Relaxed structures from a DFT study of the B20 CoSi(001) / 4 atomic planes of rock-salt TiN(001) / B20 CoSi(001) junction

They can include metastable forms and reference structures, such as a clean host or a free molecule. Learned potentials proposed many of the starting structures, and made any amorphous part.

The stack (20 Co, 8 N, 20 Si and 8 Ti atoms), relaxed in r2SCAN under constraints:
56
Lattice="4.3323 0 0 0 4.3323 0 0 0 44" pbc="T T F"
Si 0.043 0.858 6.548
Co 0.902 3.068 6.5
Co 2.168 0.902 7.422
Si 3.027 3.025 7.373
Co 0.002 0.002 8.711
Si 0.861 2.212 8.76
Si 2.21 0.046 9.585
Co 3.068 2.168 9.633
Co 0.9 3.063 10.935
Si 0.045 0.855 10.971
Co 2.17 0.899 11.839
Si 3.027 3.023 11.797
Co 4.325 0.007 13.138
Si 0.864 2.209 13.185
Si 2.207 0.062 14.013
Co 3.069 2.165 14.067
Co 0.949 3.082 15.317
Si 0.018 0.85 15.422
Si 3.193 3.075 16.249
Co 2.128 0.925 16.332
N 3.708 3.068 18.129
N 1.565 0.901 18.218
Ti 1.493 3.063 18.185
Ti 3.775 0.9 18.257
Ti 1.557 0.9 20.294
N 3.709 0.901 20.276
N 1.543 3.065 20.253
Ti 3.7 3.066 20.276
N 1.543 0.9 22.368
Ti 3.723 0.902 22.35
Ti 1.534 3.067 22.368
N 3.709 3.068 22.392
Ti 1.608 0.901 24.387
N 3.731 0.9 24.426
N 1.542 3.064 24.515
Ti 3.659 3.07 24.459
Co 4.295 0.875 26.313
Si 1.027 3.058 26.395
Si 2.185 0.951 27.222
Co 3.116 3.051 27.327
Si 0.041 1.739 28.631
Co 0.904 3.968 28.577
Co 2.16 1.793 29.506
Si 3.031 3.924 29.459
Co 0.005 0.902 30.805
Si 0.862 3.11 30.847
Si 2.212 0.946 31.672
Co 3.067 3.07 31.709
Co 0.903 3.965 33.011
Si 0.045 1.755 33.059
Co 2.17 1.799 33.933
Si 3.028 3.921 33.884
Co 0.004 0.899 35.222
Si 0.862 3.109 35.27
Si 2.211 0.942 36.095
Co 3.069 3.065 36.144

The stack (20 Co, 8 N, 20 Si and 8 Ti atoms), relaxed in r2SCAN under constraints:
56
Lattice="4.3323 0 0 0 4.3323 0 0 0 44" pbc="T T F"
Si 0.043 0.858 6.548
Co 0.902 3.068 6.5
Co 2.168 0.902 7.422
Si 3.027 3.025 7.373
Co 0.002 0.002 8.711
Si 0.861 2.212 8.76
Si 2.21 0.046 9.585
Co 3.068 2.168 9.633
Co 0.9 3.064 10.935
Si 0.045 0.855 10.971
Co 2.171 0.9 11.838
Si 3.028 3.023 11.797
Co 4.325 0.009 13.138
Si 0.865 2.211 13.185
Si 2.206 0.061 14.012
Co 3.069 2.164 14.067
Co 0.947 3.082 15.316
Si 0.019 0.851 15.42
Si 3.189 3.075 16.244
Co 2.126 0.924 16.346
N 3.732 3.068 18.128
N 1.586 0.904 18.226
Ti 3.806 0.902 18.237
Ti 1.521 3.062 18.204
Ti 1.586 0.896 20.288
N 3.736 0.9 20.257
N 1.575 3.065 20.267
Ti 3.73 3.066 20.277
Ti 1.586 3.062 22.347
N 1.575 0.897 22.371
Ti 3.729 0.9 22.364
N 3.735 3.066 22.382
Ti 1.519 0.897 24.43
N 1.584 3.068 24.413
Ti 3.805 3.068 24.401
N 3.729 0.902 24.515
Co 2.119 3.088 26.294
Si 3.178 0.908 26.391
Si 0.013 3.008 27.213
Co 0.94 0.907 27.318
Co 3.072 4.29 28.586
Si 2.198 2.186 28.675
Si 0.9 4.297 29.449
Co 0.023 2.186 29.527
Co 2.207 1.245 30.838
Si 3.06 3.459 30.887
Si 0.08 1.293 31.706
Co 0.938 3.42 31.744
Co 3.102 4.314 33.047
Si 2.244 2.104 33.096
Si 0.895 4.27 33.921
Co 0.037 2.148 33.969
Co 2.203 1.247 35.258
Si 3.061 3.457 35.307
Si 0.078 1.291 36.132
Co 0.936 3.414 36.18

The stack (20 Co, 8 N, 20 Si and 8 Ti atoms), relaxed in r2SCAN under constraints:
56
Lattice="4.3323 0 0 0 4.3323 0 0 0 44" pbc="T T F"
Si 0.043 0.858 6.548
Co 0.902 3.068 6.5
Co 2.168 0.902 7.422
Si 3.027 3.025 7.373
Co 0.002 0.002 8.711
Si 0.861 2.212 8.76
Si 2.21 0.046 9.585
Co 3.068 2.168 9.633
Co 0.899 3.063 10.934
Si 0.044 0.855 10.971
Co 2.17 0.899 11.838
Si 3.027 3.023 11.796
Co 4.325 0.008 13.137
Si 0.864 2.21 13.183
Si 2.206 0.062 14.011
Co 3.069 2.166 14.065
Co 0.949 3.082 15.316
Si 0.017 0.85 15.418
Si 3.193 3.075 16.244
Co 2.125 0.924 16.331
N 3.709 3.067 18.123
N 1.571 0.9 18.217
Ti 1.497 3.062 18.18
Ti 3.776 0.899 18.254
N 1.547 3.063 20.248
Ti 1.558 0.898 20.29
N 3.707 0.899 20.272
Ti 3.707 3.065 20.271
Ti 3.696 0.899 22.345
N 1.549 0.898 22.364
Ti 1.549 3.064 22.367
N 3.708 3.067 22.386
Ti 1.479 0.897 24.384
N 3.685 0.899 24.421
Ti 3.76 3.064 24.447
N 1.549 3.062 24.518
Co 3.137 0.876 26.307
Si 2.075 3.057 26.389
Si 0.914 0.958 27.213
Co 4.316 3.06 27.317
Co 2.189 4.008 28.586
Si 3.062 1.779 28.674
Si 0.028 4.002 29.449
Co 0.905 1.781 29.527
Co 3.055 2.721 30.837
Si 2.201 0.508 30.886
Co 4.323 0.547 31.743
Si 0.85 2.673 31.705
Co 2.16 3.986 33.045
Si 3.018 1.863 33.094
Si 0.035 4.03 33.919
Co 0.893 1.82 33.967
Si 2.201 0.51 35.305
Co 3.059 2.72 35.257
Si 0.852 2.676 36.13
Co 4.326 0.554 36.178

The stack (20 Co, 8 N, 20 Si and 8 Ti atoms, net moment 2.3 μB), relaxed in r2SCAN under constraints:
56
Lattice="4.3323 0 0 0 4.3323 0 0 0 44" pbc="T T F"
Si 0.043 0.858 6.548
Co 0.902 3.068 6.5
Co 2.168 0.902 7.422
Si 3.027 3.025 7.373
Co 0.002 0.002 8.711
Si 0.861 2.212 8.76
Si 2.21 0.046 9.585
Co 3.068 2.168 9.633
Co 0.899 3.069 10.937
Si 0.045 0.861 10.978
Co 2.169 0.904 11.844
Si 3.026 3.028 11.797
Co 4.323 0.006 13.142
Si 0.865 2.212 13.189
Si 2.207 0.066 14.018
Co 3.07 2.172 14.074
Co 0.95 3.086 15.323
Si 0.015 0.854 15.43
Co 2.127 0.935 16.327
Si 3.194 3.081 16.259
N 3.692 3.078 18.136
N 1.547 0.908 18.224
Ti 1.477 3.075 18.188
Ti 3.755 0.908 18.267
Ti 1.539 0.908 20.303
N 3.692 0.909 20.284
N 1.526 3.074 20.26
Ti 3.683 3.075 20.283
N 1.526 0.908 22.377
Ti 3.705 0.91 22.358
Ti 1.517 3.075 22.378
N 3.692 3.077 22.401
Ti 1.589 0.909 24.394
N 3.713 0.91 24.437
N 1.526 3.072 24.525
Ti 3.643 3.075 24.473
Co 4.294 0.883 26.334
Si 1.028 3.069 26.402
Si 2.181 0.964 27.231
Co 3.117 3.064 27.338
Si 0.041 1.752 28.644
Co 0.905 3.978 28.588
Co 2.158 1.812 29.519
Si 3.031 3.938 29.472
Co 0.003 0.914 30.818
Si 0.861 3.123 30.865
Si 2.212 0.957 31.684
Co 3.066 3.082 31.725
Co 0.903 3.983 33.029
Si 0.044 1.773 33.077
Si 3.028 3.939 33.902
Co 2.169 1.817 33.95
Co 0.003 0.916 35.24
Si 0.862 3.126 35.288
Si 2.21 0.96 36.113
Co 3.069 3.083 36.162

One of the parted halves (10 Co, 8 N, 10 Si and 8 Ti atoms), relaxed in r2SCAN with the first 8 atoms held:
36
Lattice="4.3323 0 0 0 4.3323 0 0 0 44" pbc="T T F"
Si 0.043 0.858 6.548
Co 0.902 3.068 6.5
Co 2.168 0.902 7.422
Si 3.027 3.025 7.373
Co 0.002 0.002 8.711
Si 0.861 2.212 8.76
Si 2.21 0.046 9.585
Co 3.068 2.168 9.633
Co 0.899 3.063 10.935
Si 0.044 0.854 10.97
Co 2.17 0.898 11.838
Si 3.027 3.022 11.797
Co 4.326 0.007 13.137
Si 0.864 2.209 13.184
Si 2.205 0.058 14.011
Co 3.068 2.163 14.065
Co 0.948 3.078 15.32
Si 0.019 0.847 15.415
Si 3.192 3.068 16.242
Co 2.124 0.916 16.34
N 3.72 3.061 18.141
N 1.571 0.896 18.226
Ti 3.789 0.893 18.232
Ti 1.504 3.056 18.18
N 3.718 0.894 20.248
N 1.553 3.059 20.242
Ti 1.57 0.892 20.31
Ti 3.709 3.059 20.288
Ti 3.713 0.894 22.348
Ti 1.546 3.059 22.349
N 1.547 0.893 22.372
N 3.713 3.06 22.389
Ti 1.547 0.893 24.334
Ti 3.709 3.061 24.34
N 3.714 0.893 24.493
N 1.546 3.06 24.496

One of the parted halves (10 Co, 8 N, 10 Si and 8 Ti atoms, net moment 1.1 μB), relaxed in r2SCAN with the first 8 atoms held:
36
Lattice="4.3323 0 0 0 4.3323 0 0 0 44" pbc="T T F"
Si 0.043 0.858 6.548
Co 0.902 3.068 6.5
Co 2.168 0.902 7.422
Si 3.027 3.025 7.373
Co 0.002 0.002 8.711
Si 0.861 2.212 8.76
Si 2.21 0.046 9.585
Co 3.068 2.168 9.633
Co 0.899 3.07 10.938
Si 0.044 0.862 10.978
Co 2.168 0.905 11.844
Si 3.026 3.028 11.798
Co 4.325 0.009 13.143
Si 0.865 2.213 13.19
Si 2.207 0.063 14.016
Co 3.069 2.169 14.073
Co 0.952 3.085 15.328
Si 0.02 0.854 15.425
Co 2.128 0.929 16.344
Si 3.196 3.076 16.253
N 1.568 0.908 18.238
Ti 3.787 0.907 18.243
Ti 1.504 3.074 18.189
N 3.72 3.076 18.152
Ti 1.57 0.906 20.322
N 3.717 0.908 20.259
N 1.552 3.073 20.253
Ti 3.708 3.073 20.297
N 1.548 0.907 22.384
Ti 3.713 0.908 22.358
Ti 1.546 3.073 22.36
N 3.713 3.074 22.4
Ti 1.548 0.908 24.345
Ti 3.711 3.075 24.351
N 3.715 0.907 24.504
N 1.547 3.074 24.507

One of the parted halves (10 Co and 10 Si atoms), relaxed in r2SCAN with the first 8 atoms held:
20
Lattice="4.3323 0 0 0 4.3323 0 0 0 44" pbc="T T F"
Co 0.903 3.983 33.029
Si 0.044 1.773 33.077
Si 3.028 3.939 33.902
Co 2.169 1.817 33.95
Co 0.003 0.916 35.24
Si 0.862 3.126 35.288
Si 2.21 0.96 36.113
Co 3.069 3.083 36.162
Co 0.038 0.882 26.524
Si 0.842 3.044 26.48
Si 2.206 0.938 27.122
Co 3.04 3.07 27.342
Si 0.051 1.762 28.64
Co 0.92 3.968 28.629
Co 2.165 1.819 29.525
Si 3.037 3.945 29.465
Co 0.008 0.92 30.822
Si 0.864 3.127 30.864
Si 2.215 0.964 31.686
Co 3.071 3.088 31.732

One of the parted halves (10 Co and 10 Si atoms, net moment 2.3 μB), relaxed in r2SCAN with the first 8 atoms held:
20
Lattice="4.3323 0 0 0 4.3323 0 0 0 44" pbc="T T F"
Co 0.903 3.983 33.029
Si 0.044 1.773 33.077
Si 3.028 3.939 33.902
Co 2.169 1.817 33.95
Co 0.003 0.916 35.24
Si 0.862 3.126 35.288
Si 2.21 0.96 36.113
Co 3.069 3.083 36.162
Si 0.823 3.04 26.436
Co 4.323 0.856 26.464
Si 2.159 0.924 27.057
Co 3.024 3.047 27.348
Si 0.03 1.76 28.622
Co 0.911 3.979 28.613
Co 2.13 1.823 29.521
Si 3.021 3.941 29.454
Co 0.001 0.909 30.795
Si 0.856 3.124 30.87
Si 2.212 0.956 31.685
Co 3.069 3.078 31.724
